Relaxed crystal structures

Tb2Ir5P2 (P4/mmm), relaxed in r2SCAN:
{"group": "P4/mmm", "cell": {"a": 4.083, "c": 8.723}, "sites": [["Tb", "1a", 0, 0, 0], ["Tb", "1b", 0, 0, 0.5], ["Ir", "1c", 0.5, 0.5, 0], ["Ir", "4i", 0, 0.5, 0.2399], ["P", "2h", 0.5, 0.5, 0.3639]]}

Ca3Ag3GeP2 (P-62m), relaxed in r2SCAN:
{"group": "P-62m", "cell": {"a": 7.136, "c": 4.143}, "sites": [["Ca", "3f", 0.424, 0, 0], ["Ag", "3g", 0.7493, 0, 0.5], ["Ge", "1a", 0, 0, 0], ["P", "2d", "1/3", "2/3", 0.5]]}
